Relaxed crystal structures

Y3IrPd2Tl3 (P-6), relaxed in r2SCAN:
{"group": "P-6", "cell": {"a": 7.823, "c": 3.745}, "sites": [["Y", "3k", 0.605, 0.021, 0.5], ["Tl", "3j", 0.2621, -0.0101, 0], ["Pd", "1c", "1/3", "2/3", 0], ["Ir", "1e", "2/3", "1/3", 0], ["Pd", "1b", 0, 0, 0.5]]}

Y3IrPd2Tl3 (P-62m), relaxed in r2SCAN:
{"group": "P-62m", "cell": {"a": 7.684, "c": 3.896}, "sites": [["Y", "3g", 0.6063, 0, 0.5], ["Tl", "3f", 0.2659, 0, 0], ["Pd", "2c", "1/3", "2/3", 0], ["Ir", "1b", 0, 0, 0.5]]}

Y3Pd3Tl2Bi (Amm2), relaxed in r2SCAN:
{"group": "Amm2", "cell": {"a": 3.835, "b": 13.37, "c": 7.885}, "sites": [["Y", "2b", 0.5, 0, 0.598], ["Y", "4e", 0.5, 0.2953, 0.6854], ["Bi", "2a", 0, 0, 0.2557], ["Tl", "4d", 0, 0.1342, 0.853], ["Pd", "4d", 0, 0.3334, -0.0092], ["Pd", "2b", 0.5, 0, -0.0107]]}

Y3NiPd2Tl3 (P-62m), relaxed in r2SCAN:
{"group": "P-62m", "cell": {"a": 7.731, "c": 3.737}, "sites": [["Y", "3g", 0.5952, 0, 0.5], ["Tl", "3f", 0.2547, 0, 0], ["Pd", "2c", "1/3", "2/3", 0], ["Ni", "1b", 0, 0, 0.5]]}

Y3CoPd2Pb3 (P-62m), relaxed in r2SCAN:
{"group": "P-62m", "cell": {"a": 7.75, "c": 3.762}, "sites": [["Y", "3g", 0.6028, 0, 0.5], ["Pb", "3f", 0.2571, 0, 0], ["Pd", "2c", "1/3", "2/3", 0], ["Co", "1b", 0, 0, 0.5]]}

Y3CoPd2Sn3 (P-62m), relaxed in r2SCAN:
{"group": "P-62m", "cell": {"a": 7.525, "c": 3.833}, "sites": [["Y", "3g", 0.5994, 0, 0.5], ["Sn", "3f", 0.2494, 0, 0], ["Pd", "2c", "1/3", "2/3", 0], ["Co", "1b", 0, 0, 0.5]]}

Y3NiPd2Tl3 (P-6), relaxed in r2SCAN:
{"group": "P-6", "cell": {"a": 7.74, "c": 3.744}, "sites": [["Y", "3k", 0.6013, 0.0092, 0.5], ["Tl", "3j", 0.2743, 0.0041, 0], ["Pd", "1c", "1/3", "2/3", 0], ["Ni", "1e", "2/3", "1/3", 0], ["Pd", "1b", 0, 0, 0.5]]}
